Relaxed structures from a DFT study of a Si dangling bond (backed by two O and one Si) near the interface of SiO2 on Si(001) (model 2)

They can include metastable forms and reference structures, such as a clean host or a free molecule. Learned potentials proposed many of the starting structures, and made any amorphous part.

A reaction's end (H6O84Si167, charge +1, net moment 1 μB), relaxed in r2SCAN:
257
Lattice="12.1738 0 0 0 12.1738 0 0.0833 -0.0539 29.9199" pbc="T T T"
H 12.128 8.181 0.056
Si 9.069 6.947 0.201
Si 7.026 10.745 0.551
Si 4.111 5.243 0.665
O 7.852 7.929 0.66
Si 0.926 0.406 0.833
O 8.607 5.57 0.917
O 3.868 6.796 1.049
H 3.527 1.228 1.113
Si 10.066 3.002 1.092
Si 11.165 7.751 1.085
O 2.042 11.42 1.137
Si 4.911 1.758 1.215
Si 0.028 4.089 1.22
Si 10.904 11.639 1.264
Si 7.316 8.834 1.938
O 2.989 9.096 1.878
Si 6.146 0.054 2.214
Si 8.735 4.587 2.222
Si 1.134 2.33 2.305
Si 4.737 3.754 2.368
Si 3.542 7.645 2.405
Si 2.513 10.559 2.446
Si 9.92 1.147 2.486
Si 12.056 6.063 2.457
Si 10.992 9.646 2.462
Si 6.741 4.267 3.527
Si 5.588 7.992 3.5
Si 7.928 0.657 3.635
Si 9.032 9.179 3.616
Si 4.353 11.49 3.609
Si 2.96 2.998 3.679
Si 1.798 6.669 3.694
Si 10.274 5.453 3.812
Si 0.637 10.215 3.819
Si 11.647 1.807 3.876
Si 6.131 6.118 4.888
Si 3.68 1.155 4.97
Si 7.309 2.473 4.985
Si 2.394 4.832 5.043
Si 9.64 7.342 5.037
Si 4.941 9.706 5.008
Si 8.492 10.986 5.011
Si 0.051 12.097 5.121
Si 10.972 3.652 5.152
Si 1.225 8.422 5.158
Si 5.49 1.82 6.343
Si 4.294 5.47 6.299
Si 1.897 0.551 6.408
Si 9.114 3.027 6.418
Si 7.859 6.694 6.396
Si 11.504 7.879 6.42
Si 3.106 9.083 6.394
Si 6.706 10.35 6.397
Si 10.337 11.531 6.393
Si 0.62 4.263 6.475
Si 6.099 0.002 7.73
Si 9.742 1.184 7.75
Si 4.884 3.649 7.705
Si 3.683 7.26 7.735
Si 1.253 2.387 7.755
Si 8.505 4.865 7.756
Si 12.148 6.082 7.804
Si 7.283 8.521 7.759
Si 10.942 9.72 7.767
Si 2.487 10.908 7.764
Si 7.926 0.573 9.1
Si 11.589 1.767 9.103
Si 3.068 3.023 9.099
Si 6.692 4.238 9.111
Si 10.328 5.451 9.14
Si 1.836 6.702 9.11
Si 5.468 7.903 9.121
Si 9.116 9.11 9.11
Si 0.625 10.321 9.101
Si 4.296 11.559 9.11
Si 10.957 3.589 10.448
Si 2.441 4.856 10.439
Si 3.669 1.192 10.478
Si 7.296 2.38 10.451
Si 6.104 6.084 10.462
Si 9.739 7.308 10.471
Si 1.229 8.524 10.493
Si 4.873 9.742 10.478
Si 8.535 10.935 10.476
Si 12.2 12.122 10.495
Si 5.489 1.783 11.847
Si 9.13 2.955 11.792
Si 0.609 4.233 11.782
Si 4.274 5.456 11.791
Si 7.925 6.716 11.825
Si 11.553 7.923 11.843
Si 6.704 10.353 11.822
Si 1.861 0.555 11.861
Si 3.046 9.172 11.853
Si 10.37 11.494 11.857
Si 1.258 2.423 13.137
Si 8.521 4.82 13.069
Si 12.13 6.054 13.121
Si 3.675 7.302 13.107
Si 9.731 1.135 13.188
Si 4.904 3.641 13.163
Si 7.361 8.581 13.191
Si 6.041 12.115 13.234
Si 10.996 9.713 13.308
Si 2.429 10.931 13.333
Si 1.807 6.708 14.374
Si 5.523 7.898 14.449
Si 11.606 1.785 14.451
Si 3.095 3.009 14.501
Si 6.755 4.266 14.489
Si 10.28 5.413 14.46
Si 7.873 0.538 14.554
Si 9.146 9.14 14.68
Si 4.275 11.497 14.717
Si 0.608 10.332 14.765
Si 2.543 4.947 15.69
Si 7.415 2.461 15.817
Si 10.979 3.59 15.781
Si 6.363 6.176 15.795
Si 9.417 7.099 15.867
Si 12.165 0.134 16.018
Si 3.682 1.253 15.976
Si 1.168 8.325 15.963
Si 4.829 9.514 16.015
Si 8.541 11.025 16.096
O 7.868 6.657 16.438
Si 0.616 4.456 16.966
Si 4.242 5.979 17.016
Si 11.503 7.268 17.138
Si 5.599 1.992 17.17
Si 9.345 2.605 17.18
Si 6.879 9.691 17.245
Si 10.121 0.285 17.264
Si 3.223 8.171 17.268
Si 1.805 0.888 17.36
O 12.134 5.833 17.608
O 6.212 0.799 18.139
O 5.313 3.242 18.176
H 2.147 11.924 18.254
H 6.038 10.556 18.377
Si 1.456 2.97 18.535
O 11.359 8.056 18.548
O 9.074 3.366 18.635
Si 4.269 4.369 18.715
O 3.038 8.518 18.867
O 2.878 3.6 19.059
O 9.918 10.142 19.162
Si 5.952 11.839 19.207
Si 7.349 8.336 19.283
Si 10.494 11.638 19.414
O 8.884 7.814 19.51
O 6.311 7.118 19.566
Si 10.295 8.64 19.584
O 4.449 11.767 19.709
O 0.474 2.839 19.819
O 12.052 11.67 19.899
O 4.854 4.961 20.103
Si 8.862 3.211 20.238
O 7.065 11.673 20.332
O 7.881 1.949 20.512
Si 2.975 8.384 20.482
O 9.645 0.029 20.682
Si 5.375 6.368 20.693
O 2.257 0.129 20.913
O 10.28 2.908 20.938
O 8.182 4.489 20.964
O 4.104 7.33 21.004
O 1.489 7.991 20.969
O 11.025 8.7 21.007
Si 8.15 0.467 21.09
O 3.307 9.833 21.097
Si 3.594 11.407 21.05
Si 11.856 2.742 21.218
Si 0.681 12.116 21.25
O 12.21 1.294 21.843
O 11.775 6.389 21.784
Si 0.071 7.93 21.753
O 6.282 5.984 21.978
O 0.115 3.859 22.277
Si 7.316 4.769 22.325
O 0.645 10.955 22.343
O 4.526 11.762 22.302
H 7.96 0.356 22.535
O 6.567 3.391 22.755
Si 12.021 5.296 22.942
O 0.139 8.612 23.228
O 8.24 5.201 23.582
Si 12.214 10.187 23.617
O 1.159 5.778 23.725
O 4.943 1.601 23.831
O 10.697 10.718 23.809
Si 4.575 0.039 23.855
O 10.801 5.32 23.98
Si 6.119 2.651 24.133
O 3.114 11.928 24.478
Si 9.432 4.785 24.61
O 9.572 3.172 24.721
O 5.697 11.418 24.679
O 7.35 1.852 24.832
O 8.192 10.656 24.785
O 0.948 10.489 24.926
O 3.237 5.186 25.02
O 5.581 6.378 24.961
O 6.309 8.894 24.96
Si 9.718 11.09 25.048
O 5.536 3.777 25.115
O 9.68 0.535 25.231
Si 1.654 5.389 25.2
Si 8.856 1.916 25.446
Si 6.72 10.398 25.381
Si 4.744 5.111 25.518
Si 2.373 10.972 25.546
O 0.963 3.967 25.607
Si 6.044 7.614 25.893
O 3.31 9.704 25.906
O 9.21 5.455 26.067
O 1.29 6.612 26.203
O 10.293 10.17 26.242
O 2.913 2.448 26.542
O 7.389 7.247 26.707
O 0.449 1.544 26.818
Si 1.376 2.898 26.765
O 2.147 11.74 26.942
O 8.79 2.234 27.024
O 4.868 7.918 26.96
O 6.677 10.524 27.009
O 4.727 5.175 27.133
H 3.618 2.633 27.172
Si 8.282 6.025 27.268
Si 3.731 8.996 27.314
O 12.02 8.497 27.498
Si 1.093 7.423 27.597
Si 11.121 9.864 27.587
Si 0.884 0.23 27.696
O 7.307 4.815 27.752
O 2.425 8.287 27.947
O 11.988 11.207 27.867
O 5.434 2.917 28.072
O 1.151 3.684 28.142
Si 5.775 4.509 28.155
O 5.51 0.294 28.266
O 4.411 10.06 28.342
Si 5.83 10.866 28.381
O 9.273 0.142 28.494
Si 8.882 1.715 28.537
O 9.156 6.592 28.512
O 0.915 6.267 28.736
O 9.997 9.773 28.775
Si 5.867 1.677 29.039
O 1.244 0.76 29.185
O 7.46 1.828 29.293
Si 1.315 4.777 29.299
O 9.89 2.632 29.403
O 5.503 5.115 29.62
Si 9.386 11.088 29.589
O 2.888 4.714 29.747

A reaction's end (H6O84Si167, charge +1, net moment 1 μB), relaxed in r2SCAN:
257
Lattice="12.1738 0 0 0 12.1738 0 0.0833 -0.0539 29.9199" pbc="T T T"
H 12.133 8.177 0.063
Si 9.069 6.943 0.202
Si 7.021 10.744 0.53
Si 4.109 5.244 0.664
O 7.857 7.929 0.664
Si 0.933 0.402 0.814
O 8.605 5.571 0.929
H 3.524 1.227 1.123
Si 10.062 3.002 1.086
O 3.867 6.794 1.065
Si 11.165 7.748 1.087
Si 4.91 1.754 1.214
Si 0.026 4.09 1.211
O 2.038 11.414 1.15
Si 10.905 11.638 1.256
Si 7.314 8.841 1.93
O 2.979 9.091 1.899
Si 6.145 0.046 2.207
Si 8.734 4.584 2.228
Si 1.132 2.328 2.295
Si 4.737 3.752 2.366
Si 3.54 7.642 2.418
Si 9.917 1.142 2.481
Si 12.054 6.059 2.458
Si 10.987 9.646 2.461
Si 2.508 10.558 2.459
Si 6.737 4.264 3.532
Si 5.591 7.993 3.513
Si 7.925 0.654 3.635
Si 9.025 9.181 3.624
Si 4.354 11.492 3.617
Si 2.957 2.997 3.675
Si 1.789 6.662 3.708
Si 10.274 5.449 3.82
Si 0.624 10.215 3.833
Si 11.644 1.807 3.872
Si 6.131 6.117 4.896
Si 3.676 1.156 4.977
Si 7.306 2.47 4.99
Si 9.637 7.34 5.041
Si 4.935 9.705 5.016
Si 8.486 10.986 5.019
Si 2.395 4.825 5.051
Si 0.042 12.098 5.131
Si 10.973 3.648 5.159
Si 1.221 8.419 5.167
Si 4.289 5.473 6.31
Si 1.892 0.56 6.417
Si 5.486 1.824 6.351
Si 9.108 3.029 6.425
Si 7.852 6.697 6.409
Si 11.492 7.881 6.436
Si 3.097 9.088 6.408
Si 6.7 10.356 6.412
Si 10.33 11.534 6.41
Si 0.616 4.265 6.487
Si 6.09 0.006 7.745
Si 4.883 3.653 7.717
Si 3.678 7.261 7.747
Si 9.734 1.189 7.764
Si 1.252 2.392 7.773
Si 8.502 4.867 7.764
Si 12.146 6.083 7.817
Si 7.276 8.523 7.771
Si 10.934 9.719 7.785
Si 2.477 10.911 7.777
Si 7.918 0.582 9.115
Si 11.583 1.776 9.117
Si 3.068 3.036 9.116
Si 6.684 4.247 9.126
Si 1.828 6.713 9.125
Si 5.456 7.914 9.137
Si 9.101 9.117 9.132
Si 0.618 10.329 9.119
Si 4.286 11.57 9.126
Si 10.314 5.46 9.155
Si 3.665 1.201 10.495
Si 7.288 2.389 10.466
Si 10.947 3.597 10.462
Si 2.443 4.87 10.456
Si 6.1 6.096 10.476
Si 9.727 7.311 10.494
Si 1.223 8.529 10.512
Si 4.864 9.75 10.499
Si 8.523 10.942 10.496
Si 12.191 12.13 10.511
Si 9.115 2.962 11.814
Si 0.599 4.251 11.789
Si 4.267 5.484 11.818
Si 6.691 10.368 11.847
Si 1.856 0.567 11.875
Si 5.484 1.792 11.87
Si 7.903 6.731 11.856
Si 11.54 7.942 11.858
Si 3.035 9.188 11.875
Si 10.363 11.503 11.872
Si 1.248 2.441 13.139
Si 8.502 4.825 13.092
Si 12.122 6.069 13.13
Si 3.689 7.332 13.148
Si 9.712 1.135 13.209
Si 4.904 3.661 13.173
Si 7.352 8.599 13.225
Si 10.977 9.722 13.328
Si 6.033 12.127 13.266
Si 2.425 10.947 13.354
Si 1.791 6.744 14.383
Si 11.597 1.798 14.452
Si 3.078 3.041 14.501
Si 6.735 4.27 14.531
Si 10.267 5.432 14.465
Si 5.512 7.966 14.516
Si 7.872 0.519 14.6
Si 9.135 9.17 14.711
Si 0.594 10.353 14.771
Si 4.267 11.504 14.751
Si 2.551 4.987 15.689
Si 7.403 2.446 15.849
Si 10.97 3.604 15.774
Si 6.355 6.206 15.818
Si 9.403 7.116 15.876
Si 12.145 0.148 16.022
Si 3.666 1.284 15.96
Si 1.156 8.355 15.977
Si 4.859 9.576 16.122
Si 8.486 10.987 16.166
O 7.868 6.654 16.434
Si 0.609 4.485 16.947
Si 4.22 6.038 17.033
Si 11.486 7.292 17.135
Si 5.567 1.988 17.198
Si 9.35 2.608 17.191
Si 10.1 0.278 17.261
Si 1.795 0.91 17.344
Si 3.209 8.23 17.294
O 12.128 5.856 17.595
Si 6.747 9.957 17.551
O 5.317 3.336 18.072
O 6.029 0.847 18.247
H 2.167 11.954 18.231
Si 1.458 2.996 18.511
O 11.335 8.089 18.532
O 9.13 3.385 18.641
Si 4.268 4.399 18.701
O 2.999 8.532 18.896
O 2.89 3.601 19.028
Si 6.019 11.609 19.024
O 9.89 10.163 19.18
O 8.835 7.838 19.419
Si 7.282 8.385 19.358
Si 10.481 11.652 19.421
O 6.251 7.119 19.495
Si 10.239 8.644 19.56
O 4.524 11.378 19.614
O 0.466 2.919 19.787
O 12.053 11.67 19.863
O 4.873 4.934 20.097
Si 8.897 3.216 20.244
O 7.06 11.698 20.266
O 7.886 1.984 20.488
Si 2.937 8.333 20.508
H 7.065 9.203 20.572
O 9.64 0.072 20.673
Si 5.377 6.364 20.657
O 2.322 0.031 20.793
O 1.438 7.917 20.942
Si 8.109 0.478 21.034
O 10.307 2.886 20.954
O 8.238 4.507 20.972
O 4.068 7.266 20.993
O 10.968 8.662 20.989
Si 3.652 11.28 20.971
Si 11.89 2.744 21.202
O 3.247 9.742 21.216
Si 0.749 12.094 21.18
Si 12.195 7.903 21.73
O 0.157 1.3 21.772
O 11.719 6.364 21.797
O 6.31 6.001 21.938
O 4.554 11.739 22.22
O 0.131 3.843 22.291
Si 7.341 4.793 22.308
O 0.662 10.962 22.301
H 7.916 0.372 22.481
O 6.588 3.418 22.75
Si 12.017 5.28 22.946
O 0.117 8.616 23.19
O 8.254 5.228 23.579
Si 12.225 10.194 23.569
O 1.161 5.782 23.711
Si 4.595 0.017 23.767
O 4.962 1.583 23.758
O 10.714 10.741 23.788
O 10.823 5.295 24.016
Si 6.117 2.643 24.096
O 3.139 11.914 24.418
Si 9.431 4.787 24.61
O 5.709 11.399 24.614
O 9.55 3.172 24.723
O 7.334 1.844 24.825
O 8.207 10.643 24.763
O 6.323 8.879 24.948
O 0.964 10.484 24.881
O 3.244 5.21 25.014
O 5.615 6.352 24.958
Si 9.728 11.093 25.021
O 5.504 3.744 25.097
O 9.672 0.535 25.23
Si 1.659 5.396 25.184
Si 6.727 10.393 25.337
Si 8.838 1.911 25.435
Si 4.75 5.097 25.502
Si 2.389 10.973 25.49
O 0.98 3.97 25.602
Si 6.053 7.603 25.881
O 3.319 9.705 25.876
O 9.207 5.455 26.071
O 1.285 6.611 26.194
O 10.303 10.176 26.223
O 2.919 2.443 26.553
O 7.387 7.25 26.726
O 0.455 1.55 26.817
Si 1.384 2.903 26.759
O 4.863 7.908 26.933
O 2.153 11.745 26.889
O 8.769 2.228 27.019
O 6.67 10.542 26.971
O 4.731 5.163 27.121
H 3.632 2.648 27.167
Si 8.282 6.024 27.269
Si 3.732 8.994 27.28
O 12.019 8.496 27.494
Si 1.095 7.427 27.581
Si 11.129 9.868 27.564
Si 0.903 0.224 27.668
O 7.31 4.814 27.764
O 2.427 8.293 27.926
O 12.004 11.205 27.855
O 5.436 2.918 28.081
O 1.151 3.687 28.14
Si 5.775 4.511 28.151
O 5.501 0.294 28.263
O 4.414 10.054 28.316
Si 5.827 10.867 28.343
O 9.282 0.145 28.493
Si 8.875 1.714 28.529
O 9.159 6.586 28.519
O 0.921 6.277 28.732
O 10.006 9.776 28.76
Si 5.865 1.673 29.036
O 1.272 0.735 29.168
O 7.459 1.811 29.3
Si 1.314 4.785 29.288
O 9.879 2.637 29.4
O 5.496 5.123 29.615
Si 9.391 11.084 29.574
O 2.881 4.718 29.757

A reaction's end (H6O84Si167, charge +1, net moment 1 μB), relaxed in r2SCAN:
257
Lattice="12.1738 0 0 0 12.1738 0 0.0833 -0.0539 29.9199" pbc="T T T"
H 12.136 8.186 0.057
Si 9.072 6.954 0.202
Si 7.013 10.748 0.544
Si 4.119 5.261 0.677
O 7.858 7.936 0.668
Si 0.936 0.402 0.814
O 8.615 5.577 0.921
H 3.529 1.238 1.137
Si 10.063 3.006 1.081
O 3.899 6.816 1.063
Si 11.172 7.756 1.086
O 2.052 11.425 1.146
Si 4.915 1.768 1.227
Si 0.026 4.093 1.215
Si 10.908 11.64 1.253
Si 7.322 8.845 1.943
O 3.002 9.109 1.891
Si 6.152 0.061 2.217
Si 8.743 4.593 2.224
Si 1.141 2.334 2.291
Si 4.745 3.767 2.376
Si 3.558 7.66 2.418
Si 9.931 1.15 2.479
Si 12.064 6.068 2.457
Si 11.003 9.655 2.463
Si 2.523 10.571 2.458
Si 6.751 4.278 3.533
Si 5.602 8.008 3.514
Si 7.941 0.663 3.634
Si 9.043 9.191 3.621
Si 4.362 11.504 3.62
Si 2.964 3.008 3.678
Si 1.808 6.68 3.697
Si 10.284 5.459 3.816
Si 0.645 10.225 3.828
Si 11.658 1.812 3.871
Si 6.149 6.132 4.896
Si 3.69 1.171 4.978
Si 7.325 2.481 4.986
Si 2.408 4.846 5.045
Si 9.655 7.352 5.042
Si 4.956 9.723 5.02
Si 8.507 10.998 5.019
Si 0.062 12.11 5.13
Si 10.987 3.657 5.154
Si 1.239 8.434 5.167
Si 5.506 1.832 6.346
Si 4.31 5.484 6.302
Si 1.909 0.569 6.42
Si 9.127 3.035 6.423
Si 7.876 6.708 6.406
Si 11.519 7.89 6.431
Si 3.122 9.1 6.404
Si 6.722 10.367 6.41
Si 10.35 11.543 6.407
Si 0.634 4.279 6.478
Si 6.115 0.02 7.745
Si 4.91 3.665 7.706
Si 3.704 7.275 7.741
Si 9.752 1.197 7.765
Si 1.269 2.412 7.765
Si 8.525 4.876 7.762
Si 12.165 6.093 7.816
Si 7.3 8.537 7.769
Si 10.958 9.73 7.781
Si 2.508 10.928 7.777
Si 7.937 0.59 9.125
Si 11.599 1.8 9.109
Si 3.099 3.042 9.099
Si 6.714 4.251 9.121
Si 1.862 6.713 9.116
Si 5.488 7.917 9.133
Si 9.127 9.128 9.128
Si 0.646 10.336 9.11
Si 4.317 11.578 9.132
Si 10.343 5.467 9.153
Si 2.485 4.87 10.444
Si 0.048 -0.019 10.483
Si 3.697 1.224 10.494
Si 7.314 2.403 10.478
Si 10.963 3.613 10.473
Si 6.13 6.097 10.473
Si 9.747 7.322 10.486
Si 1.258 8.535 10.499
Si 4.897 9.754 10.496
Si 8.547 10.949 10.504
Si 9.13 2.996 11.838
Si 0.65 4.243 11.769
Si 4.313 5.471 11.817
Si 11.571 7.945 11.835
Si 10.399 11.55 11.848
Si 1.878 0.581 11.854
Si 5.509 1.814 11.882
Si 7.938 6.723 11.854
Si 3.075 9.174 11.872
Si 6.719 10.349 11.864
Si 1.269 2.438 13.142
Si 8.508 4.851 13.146
Si 12.166 6.065 13.086
Si 3.731 7.314 13.144
Si 9.751 1.172 13.215
Si 4.943 3.675 13.219
Si 7.379 8.566 13.241
Si 11.04 9.769 13.268
Si 2.452 10.96 13.315
Si 6.055 12.13 13.254
Si 10.343 5.411 14.443
Si 1.827 6.731 14.357
Si 11.623 1.832 14.489
Si 3.102 3.018 14.506
Si 7.891 0.548 14.569
Si 6.763 4.301 14.622
Si 5.563 7.891 14.554
Si 9.213 9.188 14.636
Si 0.638 10.384 14.745
Si 4.274 11.513 14.723
Si 2.415 4.92 15.67
Si 9.888 7.253 15.742
Si 10.962 3.621 15.846
Si 7.4 2.429 15.885
Si 1.332 8.42 15.919
Si 12.171 0.157 16.032
Si 3.661 1.258 15.981
Si 6.095 6.111 16.01
Si 4.858 9.57 16.064
Si 8.584 11.021 16.081
Si 0.574 4.517 17.043
Si 4 5.928 17.045
Si 11.755 7.421 17.092
Si 5.566 1.922 17.209
Si 9.338 2.592 17.22
O 7.202 6.519 17.216
Si 6.908 9.715 17.215
Si 10.131 0.258 17.283
Si 3.265 8.225 17.294
Si 1.789 0.934 17.377
O 0.071 5.966 17.678
O 6.109 0.673 18.165
O 5.263 3.183 18.197
H 2.133 11.979 18.278
Si 7.367 7.633 18.402
O 11.379 8.33 18.381
Si 1.439 3.01 18.586
H 6.395 10.39 18.621
O 9.098 3.365 18.672
Si 4.249 4.339 18.738
O 2.996 8.583 18.876
O 8.859 7.65 19.072
O 2.866 3.59 19.165
O 9.688 10.099 19.272
Si 5.939 11.732 19.273
Si 10.169 8.569 19.413
Si 10.393 11.557 19.43
O 6.27 7.323 19.568
O 4.427 11.474 19.673
O 0.432 2.858 19.847
O 11.961 11.532 19.889
O 4.964 4.995 20.028
Si 8.855 3.228 20.271
O 7.843 1.987 20.528
Si 2.89 8.334 20.478
O 6.973 11.732 20.479
Si 5.391 6.434 20.634
O 9.589 0.062 20.667
O 2.21 0.019 20.818
O 4.029 7.267 20.947
O 1.376 7.924 20.872
O 10.833 8.415 20.866
O 10.255 2.904 21.002
O 8.179 4.52 20.974
Si 3.535 11.288 21.035
Si 8.119 0.521 21.14
O 3.201 9.733 21.216
Si 0.637 12.022 21.195
Si 11.832 2.692 21.25
Si 12.121 7.806 21.644
O 11.774 6.235 21.735
O 12.183 1.209 21.782
O 6.288 6.047 21.932
O 4.466 11.754 22.25
Si 7.288 4.815 22.319
O 0.618 10.888 22.311
O 0.114 3.741 22.371
H 8.004 0.45 22.594
O 6.519 3.444 22.754
Si 12.013 5.216 22.956
O 12.159 8.543 23.098
O 8.213 5.227 23.585
Si 12.162 10.102 23.558
O 1.141 5.748 23.724
Si 4.535 0.021 23.807
O 4.921 1.583 23.779
O 10.671 10.693 23.794
O 10.784 5.298 23.981
Si 6.077 2.652 24.109
O 3.075 11.891 24.43
Si 9.404 4.788 24.606
O 5.663 11.397 24.623
O 9.527 3.172 24.71
O 7.311 1.854 24.809
O 8.163 10.648 24.764
O 0.941 10.353 24.851
O 3.216 5.206 25.04
O 5.582 6.355 24.967
O 6.285 8.881 24.955
Si 9.69 11.081 25.027
O 5.474 3.746 25.116
O 9.644 0.529 25.201
Si 1.631 5.392 25.208
Si 8.817 1.909 25.428
Si 6.686 10.393 25.353
Si 4.723 5.102 25.526
Si 2.336 10.914 25.484
O 0.948 3.971 25.632
Si 6.03 7.603 25.893
O 3.307 9.682 25.878
O 9.196 5.457 26.066
O 1.251 6.627 26.187
O 10.263 10.171 26.231
O 2.899 2.412 26.523
O 7.377 7.25 26.713
O 0.43 1.547 26.825
Si 1.374 2.889 26.771
O 2.077 11.697 26.867
O 8.758 2.217 27.01
O 4.852 7.905 26.957
O 6.64 10.544 26.98
H 3.618 2.616 27.133
O 4.716 5.169 27.141
Si 8.272 6.027 27.27
Si 3.714 8.989 27.296
O 11.991 8.499 27.497
Si 1.067 7.428 27.587
Si 11.089 9.863 27.578
Si 0.864 0.212 27.672
O 7.299 4.814 27.751
O 2.402 8.292 27.931
O 11.948 11.21 27.862
O 5.424 2.918 28.078
O 1.194 3.668 28.16
Si 5.768 4.509 28.16
O 5.483 0.297 28.273
O 4.388 10.061 28.322
Si 5.806 10.87 28.364
O 9.265 0.143 28.493
Si 8.866 1.714 28.528
O 9.148 6.595 28.514
O 0.901 6.263 28.719
O 9.968 9.77 28.77
Si 5.853 1.678 29.044
O 1.269 0.72 29.159
O 7.449 1.822 29.291
Si 1.319 4.783 29.3
O 9.874 2.639 29.391
O 5.505 5.12 29.623
Si 9.373 11.09 29.588
O 2.884 4.75 29.771
